Relaxed structures from a DFT study of gaseous RhI3; name: rhodium triiodide

They can include metastable forms and fragments. An ion may have rearranged or come apart. Learned potentials proposed many of the starting structures.

The neutral form of RhI3 (3 I and 1 Rh atoms, singlet), relaxed in ωB97X-D3(BJ):
4
pbc="F F F"
Rh 0.166 0.137 0.911
I 0.43 -2.085 -0.081
I -2.039 0.588 -0.049
I 1.443 1.36 -0.782

The cation of RhI3 (3 I and 1 Rh atoms, charge +1, doublet), relaxed in ωB97X-D3(BJ):
4
pbc="F F F"
Rh -0.081 0.954 0.505
I 0.103 -1.2 -0.636
I -2.34 -0.32 0.525
I 2.318 0.567 -0.394

The anion of RhI3 (3 I and 1 Rh atoms, charge -1, quartet), relaxed in ωB97X-D3(BJ):
4
pbc="F F F"
Rh 0 0.003 0
I 0.587 -2.531 0.245
I -2.466 0.801 0.327
I 1.879 1.726 -0.572
